Relaxed surfaces of LiLa2NbO6 (P21/c)

Miller indices refer to the conventional cell with roughly a = 5.6 Å, b = 5.8 Å, c = 9.7 Å, beta = 125.1°. A slab's termination, or an adsorbate's site, needn't be the most stable one. Unless it was free, the lattice is the bulk crystal's, which may come from another functional.

A (011) slab (12 La, 6 Li, 6 Nb and 36 O atoms), relaxed in r2SCAN with the first 22 atoms held:
60
Lattice="5.62 0 0 -0.0414 9.826 0 0 0 29.6593" pbc="T T F"
Li 2.831 1.88 12.493
Li 0 6.793 12.493
O 4.584 2.946 13.258
La 2.877 5 13.432
O 3.367 0.105 13.561
O 3.867 7.192 13.743
O 1.198 8.142 13.727
La 0.088 0.434 13.909
O 0.537 5.23 13.852
O 1.632 2.638 14.157
Nb 0.021 3.578 14.83
Nb 2.81 8.491 14.83
O 4.029 4.519 15.502
O 5.125 1.927 15.808
La 5.573 6.723 15.751
O 4.422 8.841 15.932
O 1.753 9.791 15.917
O 2.294 7.051 16.099
La 2.784 2.156 16.228
O 1.078 4.211 16.401
Li 0.041 0.364 17.166
Li 2.831 5.277 17.166
Li 2.932 8.329 8.427
O 4.256 9.57 8.719
O 3.34 6.631 8.949
La 2.868 1.713 9.073
O 3.862 3.756 9.148
O 0.59 1.806 9.243
O 1.109 4.785 9.208
O 1.439 8.937 9.375
La 0.016 6.797 9.477
Nb 2.8 5.094 10.021
Nb 5.596 0.187 10.112
O 4.087 1.225 10.939
La 5.591 3.382 11.091
O 4.427 5.499 11.232
O 5.054 8.377 11.18
O 1.737 6.405 11.289
O 2.322 3.651 11.394
La 2.696 8.538 11.599
O 1.147 0.729 11.684
O 4.551 6.272 17.908
La 2.884 8.437 18.085
O 3.317 3.457 18.244
La 0.012 3.774 18.445
O 3.888 0.741 18.481
O 1.21 1.671 18.476
O 0.512 8.583 18.457
O 1.613 5.96 18.715
Nb 0.034 6.936 19.5
Nb 2.802 2.069 19.701
O 4.065 7.875 20.133
La 5.604 0.254 20.248
O 5.071 5.237 20.449
O 4.555 2.366 20.561
O 1.78 3.513 20.588
La 2.775 5.669 20.634
O 2.189 0.675 20.79
O 1.167 7.399 20.936
Li 0.047 3.65 21.302

A (010) slab (8 La, 4 Li, 4 Nb and 24 O atoms), relaxed in r2SCAN:
40
Lattice="5.62 0 0 -0.0414 7.9483 0 0 0 27.5923" pbc="T T F"
O 4.416 4.576 7.979
O 1.695 3.713 8.534
Nb 5.554 3.913 9.235
La 2.799 5.748 9.303
O 5.08 2.038 9.384
O 0.497 5.891 9.719
Li 5.479 0.157 9.867
La 2.749 2.157 9.952
O 3.994 4.285 10.62
O 3.739 7.607 10.567
O 1.233 0.416 11.196
O 1.055 3.576 11.204
La 5.587 5.789 12.025
O 3.343 1.899 12.241
Nb 2.798 7.895 12.329
Li 2.801 3.941 12.47
O 2.329 5.997 12.456
La 0.08 1.985 12.624
O 4.419 7.56 13.36
O 4.544 4.307 13.656
O 1.755 0.333 13.936
O 1.63 3.586 14.232
La 2.869 5.959 14.968
O 5.16 2.023 15.137
Li -0.03 7.916 15.122
Nb 0.009 3.921 15.264
O 0.512 5.873 15.351
La 2.797 1.815 15.567
O 4.022 4.39 16.396
O 3.844 7.55 16.388
O 1.204 0.311 16.972
O 0.95 3.633 17.025
La 5.539 6.131 17.64
Li 2.649 4.131 17.726
O 3.328 1.917 17.873
O 2.249 6.012 18.209
La 0.01 1.774 18.289
Nb 2.723 7.887 18.358
O 4.484 7.688 19.059
O 1.627 0.602 19.613

A (011) slab (12 La, 6 Li, 6 Nb and 36 O atoms), relaxed in r2SCAN with the first 20 atoms held:
60
Lattice="5.62 0 0 -0.0414 9.826 0 0 0 28.8944" pbc="T T F"
Li 0 3.397 12.493
Li 2.789 8.31 12.493
O 4.542 9.375 13.258
La 2.877 1.604 13.432
O 3.326 6.535 13.561
O 3.867 3.795 13.743
O 1.198 4.745 13.727
O 0.537 1.833 13.852
La 0.047 6.864 13.909
O 1.591 9.067 14.157
Nb 0.021 0.182 14.83
Nb 2.81 5.095 14.83
O 4.029 1.122 15.502
La 5.573 3.326 15.751
O 5.083 8.356 15.808
O 4.422 5.444 15.932
O 1.753 6.394 15.917
O 2.294 3.655 16.099
La 2.743 8.586 16.228
O 1.078 0.815 16.401
Li 0.003 0.099 8.307
Li 2.938 4.978 8.411
O 3.399 3.239 8.835
O 4.192 6.266 8.76
O 3.917 0.383 8.956
O 1.161 1.383 8.991
O 0.461 8.328 9.121
O 1.392 5.533 9.265
La 2.767 8.176 9.345
La 0.07 3.431 9.429
Nb 2.854 1.724 9.919
Nb 5.568 6.631 10.075
O 4.455 2.098 11.114
O 5.111 5.011 11.142
O 4.212 7.673 11.066
O 2.408 0.182 11.196
O 1.764 2.94 11.155
La 0.016 0 11.304
O 1.316 7.237 11.452
La 2.733 5.145 11.692
Li 5.588 6.83 17.235
Li 2.902 1.859 17.341
O 4.612 2.938 17.798
O 3.419 0.02 18.098
La 2.859 5.113 18.188
O 3.901 7.152 18.308
O 0.499 5.205 18.433
O 1.233 8.118 18.353
La 0.1 0.365 18.656
O 1.65 2.557 18.822
Nb 0.004 3.539 19.505
Nb 2.85 8.515 19.62
O 4.038 4.492 20.134
La 0.011 6.678 20.255
O 1.947 0.127 20.449
O 4.946 1.929 20.365
O 4.59 8.737 20.386
O 2.26 6.998 20.58
La 2.725 2.326 20.835
O 1.104 4.095 20.939

A (10-2) slab (12 La, 6 Li, 6 Nb and 36 O atoms), relaxed in r2SCAN:
60
Lattice="5.777 0 0 0 9.7584 0 0 0 29.3726" pbc="T T F"
Li 0.09 9.581 8.296
O 3.212 2.8 8.489
O 5.542 7.804 8.6
O 1.714 0.27 9.018
O 1.146 5.233 9.14
La 5.376 3.45 9.231
O 4.518 0.56 9.413
La 3.224 8.194 9.362
O 4.175 5.572 9.567
Nb 2.834 1.637 9.866
Nb 0.058 6.539 9.981
O 1.237 2.517 10.645
O 1.636 7.419 10.84
O 3.972 2.815 11.106
La 2.545 4.814 11.239
O 4.695 7.759 11.237
La 0.303 9.754 11.308
O 2.739 0.303 11.538
O 0.158 5.2 11.633
Li 5.767 3.312 12.537
Li 2.861 8.162 12.52
O 5.585 1.313 13.187
O 3.062 6.163 13.172
La 3.155 1.617 13.47
O 1.831 3.644 13.506
La 5.496 6.553 13.49
O 1.072 8.584 13.561
O 4.547 3.948 14.069
O 4.101 8.886 14.091
Nb 5.775 0.031 14.722
Nb 2.886 4.871 14.65
O 1.658 0.955 15.304
O 1.212 5.775 15.281
O 3.96 6.077 15.812
O 4.72 1.258 15.867
La 0.266 3.285 15.903
La 2.607 8.108 15.882
O 2.697 3.589 16.186
O 0.173 8.497 16.2
Li 2.878 1.59 16.835
Li 5.749 6.499 16.852
O 3.046 9.461 17.74
O 5.627 4.6 17.834
La 5.434 0.089 18.134
La 3.191 4.906 18.065
O 1.807 6.902 18.136
O 1.084 2.088 18.266
O 4.524 7.241 18.532
O 4.126 2.386 18.728
Nb 2.947 8.121 19.391
Nb 5.722 3.265 19.507
O 1.286 9.088 19.805
O 1.63 4.342 19.96
La 0.335 6.466 20.011
La 2.487 1.452 20.141
O 4.034 9.428 20.233
O 4.603 4.632 20.354
O 2.654 6.857 20.772
O 0.324 2.102 20.883
Li 2.979 5.079 21.076

A (100) slab (12 La, 6 Li, 6 Nb and 36 O atoms), relaxed in r2SCAN:
60
Lattice="5.777 0 0 0 9.7106 0 0 0 29.4402" pbc="T T F"
Li 0.185 9.553 8.343
O 1.959 9.036 8.54
O 0.91 4.067 8.681
O 4.744 8.396 9.086
La 2.575 1.736 9.248
La 0.331 6.412 9.243
O 0.108 1.389 9.349
O 3.94 3.577 9.282
O 2.708 6.323 9.366
Nb 2.979 8.147 9.89
Nb 5.672 3.234 10.004
O 3.091 0.222 10.858
O 5.584 5.039 10.955
O 1.646 2.886 11.141
O 1.253 7.804 11.052
La 3.142 4.871 11.305
La 5.467 9.669 11.412
O 3.993 7.46 11.568
O 4.697 2.505 11.682
Li 2.949 1.61 12.533
Li 5.694 6.426 12.56
O 1.12 0.598 13.214
O 1.767 5.495 13.175
La 0.274 3.261 13.442
La 2.587 8.101 13.402
O 4.14 0.232 13.61
O 4.492 5.14 13.579
O 2.683 3.006 14.07
O 0.18 7.844 14.057
Nb 5.775 0.001 14.744
Nb 2.886 4.879 14.696
O 5.571 1.874 15.371
O 3.069 6.747 15.383
O 1.251 4.648 15.83
O 1.604 9.451 15.861
La 3.162 1.619 15.999
La 5.475 6.49 16.038
O 4.009 4.282 16.226
O 4.655 9.096 16.265
Li 0.061 3.27 16.907
Li 2.805 8.165 16.881
O 1.808 2.375 17.758
O 1.104 7.13 17.872
La 2.579 4.922 18.028
La 0.253 0.01 18.135
O 4.535 1.994 18.3
O 4.141 6.787 18.388
O 2.696 9.552 18.485
O 0.203 4.658 18.582
Nb 2.783 1.646 19.436
Nb 0.091 6.444 19.55
O 2.996 3.492 20.091
O 5.596 8.268 20.074
O 1.051 1.303 20.158
La 5.463 3.144 20.192
La 3.219 8.178 20.197
O 1.855 6.195 20.354
O 3.798 0.813 20.759
O 4.847 5.554 20.9
Li 3.074 5.037 21.097
